Relaxed crystal structures

CuSc5S8 (F-43m), relaxed in r2SCAN:
{"group": "F-43m", "cell": {"a": 10.577}, "sites": [["Cu", "4a", 0, 0, 0], ["Sc", "4c", 0.25, 0.25, 0.25], ["Sc", "16e", 0.6304, 0.6304, 0.6304], ["S", "16e", 0.3832, 0.3832, 0.3832], ["S", "16e", 0.8715, 0.8715, 0.8715]]}

MgSc2Te4 (Fd-3m), relaxed in r2SCAN:
{"group": "Fd-3m", "origin": 2, "cell": {"a": 12.109}, "sites": [["Mg", "8a", 0.125, 0.125, 0.125], ["Sc", "16d", 0.5, 0.5, 0.5], ["Te", "32e", 0.2575, 0.2575, 0.2575]]}

SrYScTe4 (P2/m), relaxed in r2SCAN:
{"group": "P2/m", "cell": {"a": 7.36, "b": 4.377, "c": 7.969, "beta": 107.72}, "sites": [["Sr", "1a", 0, 0, 0], ["Y", "1f", 0, 0.5, 0.5], ["Sc", "1g", 0.5, 0, 0.5], ["Te", "2m", 0.2554, 0, 0.7259], ["Te", "2n", 0.2759, 0.5, 0.2748]]}

SrYScTe4 (Pnma), relaxed in r2SCAN:
{"group": "Pnma", "cell": {"a": 13.45, "b": 4.336, "c": 15.797}, "sites": [["Sr", "4c", 0.7623, 0.25, 0.6672], ["Sc", "4c", 0.4213, 0.25, 0.0939], ["Y", "4c", 0.4387, 0.25, 0.6134], ["Te", "4c", 0.2137, 0.25, 0.1665], ["Te", "4c", 0.1241, 0.25, 0.4717], ["Te", "4c", 0.5267, 0.25, 0.7913], ["Te", "4c", 0.4048, 0.25, 0.4219]]}

CaScO(BO3) (Pnma), relaxed in r2SCAN:
{"group": "Pnma", "cell": {"a": 10.273, "b": 3.349, "c": 9.386}, "sites": [["Ca", "4c", 0.089, 0.25, 0.1563], ["Sc", "4c", 0.1085, 0.25, 0.5733], ["B", "4c", 0.1967, 0.25, 0.8649], ["O", "4c", 0.0028, 0.25, 0.3839], ["O", "4c", 0.0636, 0.25, 0.8751], ["O", "4c", 0.2577, 0.25, 0.7339], ["O", "4c", 0.2682, 0.25, 0.9897]]}

MgScO(BO3) (Pnma), relaxed in r2SCAN:
{"group": "Pnma", "cell": {"a": 9.483, "b": 3.23, "c": 9.336}, "sites": [["Mg", "4c", 0.0962, 0.25, 0.1889], ["Sc", "4c", 0.112, 0.25, 0.5888], ["B", "4c", 0.1785, 0.25, 0.876], ["O", "4c", 0.0139, 0.25, 0.3878], ["O", "4c", 0.0367, 0.25, 0.8502], ["O", "4c", 0.2655, 0.25, 0.756], ["O", "4c", 0.234, 0.25, 0.0129]]}
